Relaxed structures from a DFT study of a 3-layer stack of WSe2 in AbA BcB CaC stacking; sites lettered from the bottom, anions in capitals

They can include metastable forms, forms that only their symmetry keeps from distorting, and reference structures, such as a clean host or a free molecule. Many lattices were held, and may come from another functional.

A free-standing sheet (6 Se and 3 W atoms), relaxed in r2SCAN+rVV10:
9
Lattice="2.8606 -1.6516 0 2.8606 1.6516 0 0 0 31" pbc="T T F"
Se 0 0 7.215
W 1.907 0 8.882
Se 0 0 10.55
Se 1.907 0 13.833
W 3.814 0 15.5
Se 1.907 0 17.168
Se 3.814 0 20.45
W 0 0 22.117
Se 3.814 0 23.785

A free-standing sheet (6 Se and 3 W atoms), relaxed in rev-vdW-DF2:
9
Lattice="2.857 -1.6495 0 2.857 1.6495 0 0 0 31" pbc="T T F"
Se 0 0 7.254
W 1.905 0 8.94
Se 0 0 10.628
Se 1.905 0 13.812
W 3.809 0 15.499
Se 1.905 0 17.188
Se 3.809 0 20.372
W 0 0 22.06
Se 3.809 0 23.746

A free-standing sheet (2 Se and 1 W atoms), relaxed in LDA with the lattice free:
3
Lattice="2.8167 -1.6262 0 2.8167 1.6262 0 0 0 18" pbc="T T F"
Se 0 0 7.329
W 1.878 0 9
Se 0 0 10.671

A free-standing sheet (6 Se and 3 W atoms), relaxed in LDA:
9
Lattice="2.8167 -1.6262 0 2.8167 1.6262 0 0 0 31" pbc="T T F"
Se 0 0 7.404
W 1.878 0 9.074
Se 0 0 10.747
Se 1.878 0 13.828
W 3.756 0 15.499
Se 1.878 0 17.173
Se 3.756 0 20.254
W 0 0 21.926
Se 3.756 0 23.597
